Relaxed structures from a DFT study of WAl5 (P6322)

They can include metastable forms and reference structures, such as a clean host or a free molecule. Learned potentials proposed many of the starting structures, and made any amorphous part.

A crystal (WAl5), relaxed in rev-vdW-DF2:
{"group": "P6_322", "cell": {"a": 4.904, "c": 8.863}, "sites": [["Al", "2b", 0, 0, 0.25], ["Al", "2d", "1/3", "2/3", 0.75], ["Al", "6g", 0, 0.3384, 0.5], ["W", "2c", "1/3", "2/3", 0.25]]}
